Relaxed structures from a DFT study of these cases:
- an O vacancy with added H near the interface of amorphous HfO2 on amorphous InGaZn4O7
- an O vacancy near the interface of amorphous HfO2 on amorphous InGaZn4O7

They can include metastable forms and reference structures, such as a clean host or a free molecule. Learned potentials proposed many of the starting structures, and made any amorphous part.

A periodic cell (Ga11HHf40In11O156Zn44, charge +3), relaxed in r2SCAN:
263
Lattice="11 0 0 0 11 0 0 0 26.5684" pbc="T T T"
O 4.391 8.562 0.178
O 10.948 7.07 0.538
O 2.962 6.426 0.668
O 9.721 9.455 0.833
In 1.435 2.463 0.874
O 6.763 8.94 0.945
Zn 7.334 7.076 1.132
Zn 0.167 10.735 1.065
O 6.175 5.514 1.301
Zn 5.861 1.778 1.479
O 1.283 4.432 1.512
Zn 2.861 8.319 1.481
O 1.877 9.925 1.466
O 5.149 10.957 1.534
In 7.999 10.48 1.578
O 10.829 1.522 2.025
Zn 4.421 5.941 1.992
Zn 3.306 0.024 2.205
O 7.78 1.424 2.247
Zn 10.163 7.874 2.185
O 2.589 1.819 2.513
Zn 5.548 9.11 2.547
O 5.324 3.259 2.562
O 8.863 4.097 2.697
Zn 6.889 4.336 2.716
Ga 9.271 2.334 2.771
O 8.412 7.236 2.794
O 4.254 7.76 2.878
Zn 1.436 5.138 3.269
O 3.418 5.404 3.646
O 7.045 9.952 3.589
Zn 0.95 1.817 3.747
O 0.083 6.479 3.662
In 3.693 3.19 3.77
O 10.255 9.142 3.903
O 3.968 10.533 4.046
In 9.01 5.684 4.143
Zn 5.764 0.207 4.401
O 9.93 1.853 4.51
O 1.684 3.496 4.491
Zn 8.202 8.669 4.464
O 7.042 4.871 4.636
Ga 3.631 7.05 4.58
O 2.179 8.315 4.589
Zn 10.132 10.912 4.693
Ga 0.388 7.92 4.783
O 5.011 2.041 5.037
O 1.24 0.274 5.135
Ga 2.701 9.999 5.204
Zn 6.328 3.359 5.51
O 8.242 7.177 5.694
O 5.008 7.36 5.752
O 10.012 4.934 5.891
Zn 1.008 4.644 5.98
Zn 9.526 3.041 6.105
Zn 6.496 6.127 6.118
O 8.874 10.385 6.075
O 2.299 6.046 6.372
O 5.971 10.823 6.406
O 0.063 7.923 6.59
Ga 1.14 1.318 6.691
O 7.734 2.41 6.739
Zn 4.631 1.29 6.768
Zn 5.325 8.97 6.759
Ga 7.668 0.493 6.907
O 5.328 4.492 6.934
O 3.232 9.468 6.931
O 0.395 2.95 6.994
In 9.437 6.541 7.343
Zn 10.143 9.545 7.335
O 2.821 1.123 7.446
Zn 3.682 5.287 7.5
Zn 1.93 7.622 7.601
O 0.118 0.218 7.781
O 7.599 5.505 8.029
O 6.301 8.313 8.383
O 5.204 2.019 8.505
In 6.588 3.623 8.453
Ga 2.596 10.432 8.499
O 7.725 0.252 8.712
O 9.372 8.379 8.733
Zn 0.556 3.857 8.786
O 10.614 5.554 8.806
O 3.487 6.864 8.908
O 2.528 4.127 8.976
O 1.465 9.015 8.965
Zn 3.283 2.343 9.18
Zn 5.767 0.505 9.516
Ga 0.17 0.884 9.51
Zn 4.583 8.362 9.451
In 6.665 6.439 9.639
O 4.166 10.255 9.613
In 7.698 9.333 9.756
O 1.983 0.761 9.87
O 10.597 2.554 9.9
O 5.312 4.865 10.133
In 10.848 8.915 10.32
Zn 8.318 1.31 10.462
O 7.35 3.054 10.482
In 3.256 5.477 10.484
Ga 10.166 5.895 10.527
O 10.03 10.897 10.524
O 6.026 8.021 10.903
O 4.001 2.103 11.047
O 8.313 6.088 10.964
O 6.885 10.973 11.011
O 0.453 7.077 11.177
Zn 5.549 3.286 11.415
O 8.938 8.773 11.444
In 3.293 0.034 11.497
Zn 8.316 4.251 11.745
O 10.318 4.517 11.779
Zn 10.625 2.592 11.861
O 1.592 9.846 12.011
O 3.674 6.961 12.15
O 2.221 4.626 12.228
Zn 1.98 7.977 12.181
Zn 2.682 2.736 12.349
Zn 9.127 10.471 12.417
O 9.053 1.533 12.549
Ga 5.151 8.05 12.542
Zn 8.168 7.426 12.59
O 4.61 9.831 12.695
Zn 6.277 10.89 12.819
O 0.974 1.918 13.114
Zn 0.392 5.587 13.074
O 4.899 4.059 13.192
O 3.525 1.162 13.508
O 6.329 1.72 13.529
Zn 3.439 5.451 13.546
O 6.37 7.085 13.6
Zn 0.953 10.857 13.602
O 8.018 4.075 13.689
O 9.565 6.612 13.747
O 7.521 9.703 13.695
O 1.386 7.232 13.876
Ga 8.057 2.215 13.964
O 10.208 10.004 14.034
Zn 6.298 5.029 14.12
Zn 10.647 8.13 14.322
Hf 4.74 2.358 14.647
O 10.815 4.336 14.673
Zn 3.977 10.473 14.655
Hf 1.008 2.807 14.984
O 4.461 8.527 14.988
O 2.045 10.105 15.135
O 2.944 3.23 15.204
Hf 9.151 5.382 15.363
O 3.234 6.005 15.414
Hf 8.518 10.102 15.394
O 8.337 1.194 15.545
Hf 2.519 7.968 15.521
O 7.143 5.85 15.737
Hf 6.341 7.799 15.661
O 5.296 3.929 15.935
O 8.569 8.004 15.889
O 4.905 0.826 15.986
O 0.302 1.31 15.954
O 0.551 8.175 16.168
O 8.348 3.75 16.331
O 6.691 9.706 16.409
Hf 3.44 4.621 16.844
O 9.898 10.028 16.82
O 1.378 3.876 16.939
Hf 0.946 10.524 16.944
H 0.683 4.536 17.11
O 9.932 5.914 17.168
O 5.325 6.925 17.163
Hf 8.87 2.075 17.404
O 2.76 8.731 17.381
Hf 6.663 4.64 17.468
Hf 10.048 7.943 17.47
Hf 5.856 0.127 17.612
O 2.077 0.833 17.933
O 2.858 6.031 18.243
O 10.403 0.913 18.338
O 10.201 3.425 18.288
O 7.747 0.456 18.389
O 7.319 2.93 18.412
O 4.837 4.221 18.384
Hf 4.053 7.703 18.511
Hf 0.933 2.292 18.611
O 0.221 9.364 18.678
O 4.886 9.8 18.716
O 7.681 5.84 18.77
O 8.604 8.6 18.783
O 5.183 1.475 19.147
O 2.304 3.682 19.34
Hf 9.525 5.107 19.311
O 0.301 6.829 19.363
Hf 9.411 10.471 19.465
O 5.611 7.396 19.879
Hf 4.182 3.207 20.067
Hf 1.819 5.553 20.136
Hf 7.641 7.674 20.3
Hf 7.193 2.017 20.366
O 2.87 7.524 20.395
Hf 1.063 8.689 20.365
O 2.414 10.237 20.407
Hf 4.361 10.887 20.399
O 8.607 3.689 20.517
O 8.978 1.105 20.635
O 0.666 1.933 20.562
O 10.964 4.614 20.76
O 8.993 6.406 20.97
O 10.923 10.308 21.026
O 3.395 1.556 21.114
O 5.879 3.403 21.114
O 8.482 9.437 21.128
O 6.226 0.383 21.23
O 3.605 4.978 21.163
Hf 10.022 2.66 21.578
Hf 4.743 7.365 21.723
Hf 1.62 0.594 21.832
O 4.643 9.456 21.832
O 10.974 7.965 22.06
O 6.707 8.061 22.18
O 1.439 5.959 22.27
Hf 10.207 5.858 22.535
O 7.811 2.426 22.602
O 5.824 5.877 22.616
Hf 9.852 9.799 22.789
Hf 6.431 10.102 22.797
O 10.854 1.103 22.903
O 1.768 9.671 22.947
O 1.791 3.292 23.001
Hf 6.59 4.044 22.99
O 10.306 3.878 23.194
Hf 3.015 4.711 23.16
O 3.546 7.204 23.34
O 8.293 5.445 23.474
Hf 1.517 7.692 23.505
O 8.239 10.823 23.47
O 4.662 3.488 23.644
O 2.339 0.985 23.77
O 8.85 8.211 23.758
O 5.71 0.559 24.137
Hf 7.119 7.071 24.102
Hf 0.584 2.42 24.473
O 10.94 6.655 24.462
O 5.965 8.835 24.52
O 10.849 9.565 24.636
Hf 7.777 1.438 24.653
Hf 4.058 1.891 24.867
O 7.227 3.51 24.95
Zn 9.178 4.067 24.933
O 2.446 5.653 24.878
Hf 1.872 10.404 25
O 9.569 2.012 25.052
O 5.6 6.054 25.222
O 2.188 8.389 25.29
Hf 3.922 7.122 25.496
O 2.418 2.857 25.634
O 3.687 0.005 25.735
Hf 9.854 8.073 25.65
O 0.009 4.03 25.75
O 8.169 7.019 25.913
O 0.821 0.823 26.035
Hf 5.539 10.123 26.127
O 7.303 0.28 26.252
Zn 5.942 4.36 26.265
O 5.182 2.538 26.351
Hf 1.104 5.584 26.448

A periodic cell (Ga11HHf40In11O156Zn44, charge +3), relaxed in r2SCAN:
263
Lattice="11 0 0 0 11 0 0 0 26.5684" pbc="T T T"
O 4.348 8.576 0.221
O 10.936 7.077 0.537
O 2.948 6.424 0.642
O 9.696 9.453 0.828
In 1.425 2.447 0.884
O 6.729 8.931 0.954
Zn 7.317 7.072 1.13
Zn 0.155 10.724 1.052
O 6.151 5.518 1.319
Zn 5.859 1.771 1.488
O 1.245 4.424 1.493
Zn 2.82 8.302 1.511
O 1.824 9.902 1.558
In 7.97 10.464 1.584
O 5.124 10.955 1.562
O 10.815 1.51 2.022
Zn 4.389 5.944 1.991
Zn 10.151 7.869 2.186
Zn 3.279 10.999 2.232
O 7.767 1.403 2.262
O 2.58 1.804 2.514
O 5.323 3.239 2.582
Zn 5.515 9.075 2.566
O 8.851 4.081 2.687
Zn 6.876 4.332 2.717
Ga 9.258 2.318 2.772
O 8.401 7.215 2.789
O 4.212 7.734 2.907
Zn 1.414 5.107 3.258
O 3.394 5.364 3.629
O 7.017 9.924 3.601
Zn 0.934 1.781 3.747
O 0.066 6.454 3.663
In 3.683 3.165 3.779
O 10.22 9.114 3.92
In 9.006 5.658 4.138
O 3.949 10.504 4.068
Zn 5.742 0.176 4.424
Zn 8.172 8.622 4.443
O 9.904 1.827 4.51
O 1.663 3.463 4.484
O 7.047 4.837 4.642
Ga 3.58 6.989 4.618
O 2.149 8.29 4.597
Zn 10.097 10.888 4.701
Ga 0.362 7.893 4.79
O 4.995 2.004 5.049
O 1.212 0.241 5.124
Ga 2.675 9.968 5.213
Zn 6.325 3.317 5.492
O 8.236 7.146 5.688
O 4.992 7.316 5.757
O 10.005 4.899 5.892
Zn 0.997 4.604 5.97
Zn 9.504 3.005 6.109
Zn 6.484 6.087 6.118
O 8.856 10.377 6.107
O 2.315 6.021 6.297
O 5.94 10.792 6.435
O 0.059 7.883 6.605
Ga 1.131 1.278 6.687
Zn 4.613 1.285 6.797
O 7.708 2.376 6.757
Zn 5.302 8.929 6.76
Ga 7.635 0.465 6.932
O 5.304 4.421 6.906
O 3.191 9.406 6.945
O 0.367 2.904 6.992
In 9.419 6.492 7.339
Zn 10.123 9.506 7.327
O 2.807 1.062 7.429
Zn 3.664 5.227 7.46
Zn 1.967 7.612 7.559
O 0.15 0.146 7.782
O 7.566 5.466 8.004
O 6.273 8.281 8.393
In 6.535 3.58 8.455
Ga 2.573 10.393 8.518
O 5.144 1.97 8.577
O 7.665 0.227 8.746
O 9.333 8.318 8.716
Zn 0.53 3.821 8.783
O 10.552 5.499 8.836
O 3.483 6.821 8.843
O 2.506 4.079 8.892
O 1.493 8.933 9.015
Zn 3.228 2.301 9.249
Zn 5.717 0.425 9.543
Ga 0.181 0.846 9.505
Zn 4.559 8.309 9.457
In 6.646 6.38 9.628
O 4.136 10.196 9.653
In 7.668 9.284 9.754
O 1.991 0.727 9.858
O 10.626 2.511 9.93
O 5.271 4.813 10.06
In 10.816 8.805 10.261
In 3.218 5.429 10.408
O 10.036 10.786 10.413
Zn 8.191 1.269 10.467
O 7.288 3.026 10.481
Ga 10.074 5.825 10.555
O 6.035 7.938 10.915
O 8.24 6.041 11.009
O 6.821 10.857 11.056
O 3.861 2.122 11.181
O 0.406 7.004 11.209
Zn 5.477 3.268 11.384
O 8.89 8.758 11.445
In 3.305 0.024 11.559
Zn 8.245 4.204 11.807
O 10.24 4.484 11.833
Zn 10.585 2.578 11.881
O 3.617 6.885 12.041
Zn 2.095 8.113 12.043
O 1.539 9.942 12.032
O 2.196 4.634 12.097
Zn 9.322 10.468 12.261
O 8.977 1.415 12.407
Zn 2.511 2.729 12.522
Ga 5.101 7.879 12.508
Zn 8.058 7.479 12.641
O 4.545 9.637 12.727
Zn 0.563 5.694 12.871
Zn 6.295 10.553 12.88
O 5.016 4.001 13.163
O 0.787 1.98 13.302
O 6.179 1.424 13.531
Zn 3.447 5.277 13.524
O 3.415 0.939 13.609
O 7.938 3.76 13.689
O 9.509 6.773 13.714
O 6.213 6.927 13.68
Zn 0.992 10.964 13.69
Ga 7.91 1.916 13.834
O 1.488 7.558 13.761
O 7.357 9.296 13.96
O 10.136 10.072 13.97
Zn 10.719 8.242 14.114
Zn 6.389 4.901 14.248
Hf 4.645 2.332 14.575
O 2.825 3.336 14.613
O 0.271 4.967 14.64
Zn 3.9 10.383 14.739
H 8.955 3.615 14.937
Hf 0.841 3.125 15.118
O 3.195 6.046 15.325
O 4.378 8.578 15.286
O 1.853 10.075 15.26
O 8.332 1.11 15.507
Hf 9.603 5.895 15.536
Hf 8.621 9.995 15.453
Hf 6.436 7.836 15.604
Hf 2.366 7.903 15.552
O 9.53 3.637 15.752
O 7.399 5.727 15.77
O 5.205 3.961 15.889
O 0.275 7.416 16.023
O 8.585 7.946 15.997
O 4.899 0.952 16.058
O 0.217 1.558 16.235
O 6.772 9.741 16.509
O 10.184 9.862 16.683
Hf 3.414 4.719 16.82
O 1.741 3.668 16.898
Hf 1.095 10.633 17.144
O 5.405 6.913 17.158
Hf 9.206 2.071 17.258
Hf 6.518 4.968 17.508
O 2.457 8.813 17.451
Hf 5.963 0.248 17.567
O 9.719 5.998 17.581
Hf 10.272 7.966 17.736
O 7.788 3.491 17.944
O 2.289 0.926 18.002
O 2.9 6.166 18.166
O 10.315 3.426 18.34
O 7.869 0.721 18.385
O 10.526 0.895 18.418
O 4.801 4.276 18.376
Hf 4.05 7.864 18.437
Hf 1.084 2.42 18.502
O 4.837 9.953 18.605
O 8.652 8.708 18.782
O 0.252 9.514 18.811
O 7.43 5.978 18.972
O 5.375 1.589 19.212
Hf 9.202 4.919 19.293
O 2.313 3.806 19.395
O 0.489 7.109 19.382
Hf 9.453 10.559 19.57
O 5.563 7.627 19.829
Hf 4.209 3.301 20.073
Hf 1.8 5.661 20.091
O 2.941 7.615 20.349
Hf 7.627 7.743 20.265
O 2.461 10.34 20.399
Hf 4.403 10.946 20.367
O 0.804 1.999 20.52
Hf 1.135 8.787 20.487
Hf 7.175 1.975 20.559
O 8.533 3.584 20.64
O 10.883 4.724 20.651
O 9.018 1.13 20.788
O 8.98 6.43 20.888
O 3.483 1.62 21.108
O 5.9 3.526 21.086
O 3.615 5.096 21.147
O 10.956 10.396 21.111
O 6.271 0.292 21.244
O 8.547 9.444 21.153
Hf 10.202 2.698 21.497
Hf 4.702 7.417 21.684
Hf 1.678 0.669 21.824
O 4.6 9.518 21.845
O 10.93 8.007 22.098
O 1.408 6.017 22.21
O 6.687 8.097 22.168
Hf 10.177 5.896 22.444
O 5.761 5.928 22.614
O 7.471 2.32 22.682
Hf 9.802 9.829 22.807
O 10.907 1.217 22.88
O 1.786 9.672 22.905
Hf 6.348 10.088 22.885
O 1.775 3.359 22.998
Hf 6.523 4.097 23.025
O 10.271 3.916 23.122
Hf 3.008 4.787 23.13
O 3.509 7.241 23.312
O 8.251 5.479 23.418
Hf 1.47 7.704 23.537
O 8.181 10.833 23.506
O 4.612 3.527 23.659
O 2.374 1.017 23.759
O 8.79 8.256 23.791
Hf 7.083 7.082 24.094
O 5.628 0.528 24.205
Hf 0.558 2.477 24.471
O 10.894 6.668 24.458
O 5.86 8.799 24.555
O 10.854 9.558 24.627
Hf 7.717 1.47 24.672
O 2.4 5.723 24.84
Hf 4.026 1.923 24.895
Zn 9.152 4.122 24.886
O 9.531 2.041 24.99
O 7.226 3.569 24.972
Hf 1.854 10.435 24.961
O 5.567 6.05 25.216
O 2.191 8.439 25.289
Hf 3.915 7.169 25.482
O 2.386 2.897 25.649
Hf 9.82 8.072 25.649
O 10.961 4.074 25.709
O 3.62 0.047 25.799
O 8.144 6.999 25.908
O 0.792 0.838 26.014
Hf 5.478 10.148 26.169
O 7.254 0.288 26.273
Zn 5.934 4.382 26.286
O 5.189 2.551 26.358
Hf 1.085 5.593 26.439

A periodic cell (Ga11HHf40In11O156Zn44, charge +3), relaxed in r2SCAN:
263
Lattice="11 0 0 0 11 0 0 0 26.5684" pbc="T T T"
O 4.351 8.586 0.224
O 10.941 7.085 0.535
O 2.953 6.432 0.642
O 9.699 9.459 0.828
In 1.426 2.454 0.885
O 6.734 8.937 0.953
Zn 7.32 7.077 1.124
Zn 0.159 10.73 1.05
O 6.153 5.523 1.319
Zn 5.861 1.778 1.489
O 1.249 4.431 1.491
Zn 2.818 8.307 1.506
O 1.824 9.906 1.566
In 7.973 10.471 1.581
O 5.127 10.961 1.566
O 10.816 1.514 2.025
Zn 4.389 5.946 1.987
Zn 3.281 0.002 2.233
Zn 10.149 7.872 2.182
O 7.766 1.406 2.266
O 2.58 1.807 2.516
O 5.328 3.24 2.594
Zn 5.518 9.076 2.56
O 8.854 4.082 2.687
Zn 6.88 4.336 2.713
Ga 9.258 2.32 2.773
O 8.4 7.215 2.789
O 4.215 7.737 2.905
Zn 1.413 5.107 3.258
O 3.393 5.366 3.628
O 7.018 9.923 3.602
Zn 0.934 1.778 3.748
O 0.062 6.45 3.666
In 3.682 3.167 3.78
O 10.218 9.111 3.922
In 9.007 5.657 4.138
O 3.944 10.502 4.071
Zn 5.739 0.172 4.421
Zn 8.17 8.617 4.441
O 9.9 1.824 4.513
O 1.66 3.463 4.484
O 7.05 4.832 4.643
Ga 3.582 6.994 4.608
O 2.146 8.285 4.598
Zn 10.091 10.884 4.702
Ga 0.358 7.889 4.792
O 1.207 0.238 5.126
O 4.989 1.999 5.052
Ga 2.669 9.965 5.214
Zn 6.321 3.311 5.482
O 8.232 7.142 5.691
O 4.987 7.311 5.757
O 9.999 4.893 5.896
Zn 0.99 4.598 5.97
Zn 9.496 2.999 6.11
Zn 6.481 6.082 6.111
O 8.854 10.37 6.111
O 2.302 6.014 6.303
O 5.933 10.785 6.435
O 0.053 7.876 6.607
Ga 1.124 1.271 6.69
Zn 4.606 1.276 6.797
O 7.7 2.367 6.76
Zn 5.298 8.923 6.758
Ga 7.629 0.455 6.932
O 5.3 4.417 6.899
O 3.183 9.4 6.946
O 0.359 2.895 6.994
In 9.416 6.483 7.343
Zn 10.116 9.495 7.333
O 2.8 1.057 7.433
Zn 3.658 5.219 7.45
Zn 1.961 7.604 7.559
O 0.144 0.136 7.785
O 7.566 5.449 8.008
In 6.525 3.568 8.445
O 6.271 8.272 8.388
Ga 2.563 10.384 8.519
O 5.139 1.959 8.581
O 7.654 0.207 8.745
O 9.336 8.307 8.728
Zn 0.529 3.813 8.782
O 10.542 5.484 8.845
O 3.485 6.814 8.839
O 2.504 4.07 8.885
O 1.485 8.923 9.018
Zn 3.219 2.291 9.247
Zn 5.714 0.408 9.54
Ga 0.168 0.836 9.506
Zn 4.554 8.306 9.454
In 6.636 6.372 9.619
O 4.126 10.191 9.652
In 7.665 9.264 9.76
O 1.978 0.719 9.859
O 10.613 2.503 9.928
O 5.273 4.794 10.051
In 10.82 8.803 10.28
In 3.219 5.422 10.4
O 10.013 10.786 10.42
Zn 8.194 1.233 10.467
O 7.277 2.991 10.488
Ga 10.066 5.818 10.562
O 6.025 7.924 10.906
O 8.228 6.027 11.01
O 6.817 10.838 11.059
O 3.844 2.112 11.184
O 0.393 6.989 11.22
Zn 5.457 3.25 11.377
O 8.89 8.734 11.456
In 3.29 0.013 11.56
Zn 8.245 4.169 11.728
O 10.21 4.463 11.848
Zn 10.589 2.556 11.874
O 3.612 6.866 12.043
O 1.516 9.929 12.013
O 2.18 4.625 12.065
Zn 2.111 8.114 12.056
Zn 9.31 10.443 12.276
O 8.969 1.402 12.424
Zn 2.487 2.719 12.514
Ga 5.095 7.861 12.501
Zn 8.071 7.454 12.665
O 4.532 9.616 12.711
Zn 0.57 5.699 12.854
Zn 6.27 10.542 12.878
O 5.043 4.002 13.156
O 0.773 1.954 13.291
O 6.174 1.432 13.516
Zn 3.4 5.235 13.54
O 3.423 0.908 13.61
O 7.922 3.722 13.7
O 9.499 6.714 13.747
O 6.22 6.936 13.677
Zn 0.981 10.937 13.696
O 1.495 7.581 13.77
Ga 7.912 1.827 13.868
O 7.356 9.308 13.96
O 10.134 10.04 13.974
Zn 10.702 8.196 14.15
Zn 6.301 4.95 14.293
H 8.675 3.828 14.378
O 2.809 3.329 14.531
Hf 4.624 2.33 14.567
O 0.379 5.019 14.636
Zn 3.896 10.373 14.748
Hf 0.793 3.121 15.102
O 3.208 6.04 15.336
O 4.388 8.579 15.289
O 1.859 10.07 15.262
O 8.312 1.083 15.531
Hf 8.627 9.975 15.468
O 9.617 3.62 15.64
Hf 9.668 5.79 15.557
Hf 6.445 7.848 15.608
Hf 2.371 7.894 15.562
O 7.406 5.711 15.753
O 5.179 3.973 15.883
O 0.298 7.409 16.041
O 8.577 7.955 16.015
O 4.912 0.979 16.06
O 0.236 1.525 16.212
O 6.769 9.75 16.513
O 10.198 9.858 16.68
Hf 3.411 4.724 16.849
O 1.766 3.63 16.861
Hf 1.101 10.642 17.139
Hf 9.247 2.154 17.188
O 5.424 6.929 17.163
Hf 6.53 4.996 17.509
O 2.475 8.827 17.455
Hf 5.982 0.27 17.568
O 9.724 5.999 17.579
Hf 10.261 7.974 17.724
O 7.825 3.531 17.886
O 2.299 0.923 18.013
O 2.907 6.187 18.168
O 10.353 3.46 18.333
O 7.866 0.76 18.408
O 10.525 0.924 18.401
O 4.822 4.288 18.381
Hf 4.062 7.887 18.438
Hf 1.1 2.421 18.504
O 4.853 9.969 18.606
O 8.648 8.726 18.777
O 0.25 9.523 18.803
O 7.445 5.99 18.977
O 5.374 1.603 19.211
Hf 9.224 4.936 19.297
O 2.33 3.828 19.366
O 0.489 7.113 19.378
Hf 9.455 10.588 19.549
O 5.574 7.641 19.832
Hf 4.221 3.311 20.075
Hf 1.806 5.675 20.091
O 2.947 7.625 20.349
Hf 7.637 7.758 20.267
O 2.468 10.347 20.399
Hf 4.407 10.959 20.363
O 0.812 2.015 20.523
Hf 7.187 1.97 20.54
Hf 1.135 8.799 20.474
O 8.544 3.574 20.603
O 10.891 4.735 20.66
O 9.027 1.124 20.808
O 8.988 6.439 20.895
O 3.485 1.633 21.106
O 5.915 3.525 21.085
O 3.621 5.101 21.146
O 8.562 9.452 21.144
O 10.969 10.41 21.104
O 6.272 0.305 21.247
Hf 10.203 2.702 21.499
Hf 4.71 7.427 21.682
Hf 1.683 0.677 21.824
O 4.602 9.528 21.843
O 10.943 8.021 22.093
O 1.418 6.028 22.211
O 6.693 8.113 22.172
Hf 10.186 5.907 22.449
O 5.772 5.937 22.609
O 7.498 2.336 22.678
Hf 9.804 9.841 22.793
O 10.914 1.225 22.882
O 1.798 9.687 22.91
Hf 6.34 10.101 22.889
O 1.78 3.373 23.002
Hf 6.53 4.101 23.022
O 10.274 3.924 23.121
Hf 3.014 4.798 23.13
O 3.518 7.252 23.312
O 8.256 5.483 23.422
Hf 1.48 7.72 23.532
O 8.18 10.834 23.506
O 4.618 3.535 23.659
O 2.377 1.031 23.761
O 8.803 8.256 23.782
Hf 7.091 7.091 24.088
O 5.63 0.543 24.206
Hf 0.564 2.487 24.471
O 10.906 6.679 24.457
O 5.86 8.808 24.558
O 10.858 9.57 24.622
Hf 7.727 1.476 24.667
O 2.411 5.732 24.841
Hf 4.028 1.935 24.898
Zn 9.153 4.129 24.884
O 9.538 2.049 24.993
O 7.226 3.572 24.972
Hf 1.856 10.445 24.959
O 5.574 6.06 25.214
O 2.197 8.449 25.289
Hf 3.923 7.181 25.48
Hf 9.829 8.082 25.642
O 2.387 2.908 25.651
O 10.963 4.085 25.707
O 3.624 0.057 25.801
O 8.15 7.013 25.905
O 0.796 0.847 26.017
Hf 5.48 10.158 26.171
O 7.255 0.299 26.273
Zn 5.936 4.39 26.281
O 5.183 2.564 26.366
Hf 1.09 5.601 26.435
